Computed properties of Ag2TeSO6 (Cm)

Ag2TeSO6 was built from AgSeO3 (C2/m; itself a constructed crystal) by replacing Se by S, then replacing 50% of the S by Te in an ordered pattern.

We optimised the atoms and lattice with plane-wave r2SCAN+D3(BJ) in VASP, keeping the symmetry. For comparison we relaxed it with the machine-learned potential SevenNet-l3i5+D3(BJ).

Computing times, on virtual CPUs of a shared Intel Xeon server
Method | k-points | One run
r2SCAN+D3(BJ) (VASP) | 7×7×5 | not given
r2SCAN+D3(BJ) (GPAW) | 7×7×5 | 4.6 min on 8 CPUs
r2SCAN+D4 (VASP) | 7×7×5 | not given
OFR2 (VASP) | 7×7×5 | not given
HSE06+D3(BJ) (VASP) | 4×4×3 | not given
SevenNet-l3i5+D3(BJ) | n/a | 1.4 s on 1 CPU
One run is the wall time to compute the 10-atom cell from scratch, at fixed geometry with those k-points, plus any analysis of its bands, orbitals and charges, which differs between methods.

The cell's proportions changed by 26% as it relaxed. The formation energy's elemental references include the S8 molecule.

Property | r2SCAN+D3(BJ) | SevenNet-l3i5+D3(BJ)
Formation energy (eV/atom) | −0.777 | −0.697
Volume per atom (Å³) | 15.57 | 15.21

It has no band gap in r2SCAN+D3(BJ). The hybrid r2SCAN0 in the program VASP has no result, as it ends with partly filled bands, in which exact exchange at long range can trap a run.

At 0 K, SevenNet-l3i5+D3(BJ) finds it unstable against strain.

The crystal is monoclinic (Cm). Its primitive cell in POSCAR format:
Ag2TeSO6
1.0
3.0672 -3.8183 -0.0811
3.0672 3.8183 -0.0811
-3.0736 0 6.7267
O Te S Ag
6 1 1 2
Direct
0.1132 0.1132 0.8275
0.855 0.855 0.1267
0.0997 0.4761 0.2902
0.8916 0.5675 0.7131
0.5675 0.8916 0.7131
0.4761 0.0997 0.2902
0.1552 0.1552 0.3662
0.8394 0.8394 0.6719
0.0063 0.4959 0.0005
0.4959 0.0063 0.0005

Ag has 4 O at 2.10 to 2.21 Å; Te has 3 O at 1.86 to 1.91 Å; S has 3 O at 1.50 to 1.56 Å.